Relaxed crystal structures

Cs2NaYBr6 (I4/m), relaxed in r2SCAN+rVV10:
{"group": "I4/m", "cell": {"a": 7.899, "c": 11.284}, "sites": [["Cs", "4d", 0, 0.5, 0.25], ["Na", "2a", 0, 0, 0], ["Y", "2b", 0, 0, 0.5], ["Br", "4e", 0, 0, 0.2541], ["Br", "8h", 0.2275, 0.2795, 0]]}

Fr2KYCl6 (Fm-3m), relaxed in r2SCAN+rVV10:
{"group": "Fm-3m", "cell": {"a": 11.109}, "sites": [["Fr", "8c", 0.25, 0.25, 0.25], ["K", "4a", 0, 0, 0], ["Y", "4b", 0.5, 0.5, 0.5], ["Cl", "24e", 0.2644, 0, 0]]}

Fr2KYCl6 (I4/m), relaxed in r2SCAN+rVV10:
{"group": "I4/m", "cell": {"a": 7.804, "c": 11.231}, "sites": [["Fr", "4d", 0, 0.5, 0.25], ["K", "2a", 0, 0, 0], ["Y", "2b", 0, 0, 0.5], ["Cl", "4e", 0, 0, 0.2658], ["Cl", "8h", 0.2271, 0.3042, 0]]}
